Relaxed point defects in LiAl3SiB2O10 (P21)

Each is one defect in a periodic cell, named by the atoms that it adds and removes. Nearby atoms may have rearranged, and its site needn't be the most stable one. Unless it was free, the lattice is the bulk crystal's, which may come from another functional.

One interstitial H atom (Al12B8HLi4O40Si4, net moment 1 μB), relaxed in r2SCAN with the lattice free:
69
Lattice="7.1015 4.2825 -0.0738 -7.1041 4.2867 0.0645 18.2496 -0.0148 8.6853" pbc="T T T"
O -0.888 1.055 0.111
O -0.874 5.335 0.104
Al 4.718 2.202 0.621
O 3.075 3.028 0.587
Al 4.722 6.49 0.621
O 3.088 7.321 0.602
O 1.705 1.023 0.852
B 1.779 2.446 0.926
O 1.733 5.296 0.882
B 1.797 6.716 0.959
Al 7.267 4.287 1.205
Al 0.168 4.303 1.272
O -1.381 3.365 1.747
O 5.716 3.358 1.68
Li 9.886 4.276 2.097
O 4.345 1.201 2.238
O 1.276 3.007 2.196
O 8.399 3.008 2.16
Li 2.787 4.264 2.165
O 4.341 5.481 2.228
O 6.867 0.885 2.772
O 6.866 5.165 2.763
Si 12.522 4.265 2.996
Si 5.417 4.267 3.066
O 11.024 3.287 3.412
B 3.831 6.133 3.448
B 10.931 6.133 3.383
O 3.918 3.287 3.496
Al 7.971 6.355 3.648
Al 7.982 2.06 3.664
O 9.665 1.271 3.787
O 9.654 5.56 3.766
O 13.442 3.244 4.218
O 6.338 3.247 4.291
O 4.815 5.374 4.447
O 11.904 5.384 4.398
O 15.686 3.416 4.846
O 8.588 3.421 4.906
Al 10.257 4.21 5.011
Al 17.368 4.207 4.964
B 14.408 3.995 5.225
O 7.224 5.441 5.249
O 14.331 5.435 5.18
B 7.322 4.003 5.296
Si 12.825 2.107 5.605
Si 12.836 6.435 5.599
O 11.348 2.964 5.853
O 11.377 7.314 5.913
O 13.878 3.35 6.449
O 13.911 7.649 6.44
Li 15.449 2.146 6.527
O 16.967 5.146 6.495
O 9.825 5.174 6.536
Li 15.453 6.409 6.527
O 19.632 5.504 6.936
O 12.598 5.574 7.016
H 11.382 4.201 7.298
Al 18.081 2.157 7.418
Al 18.077 6.44 7.416
B 16.449 0.302 7.76
O 16.533 3.161 7.831
B 16.469 4.579 7.763
O 16.512 7.447 7.824
Al 20.627 4.339 8.002
O 22.261 5.173 8.029
Al 13.539 4.335 8.081
O 15.173 5.163 8.104
O 19.118 3.182 8.587
O 19.136 7.395 8.648
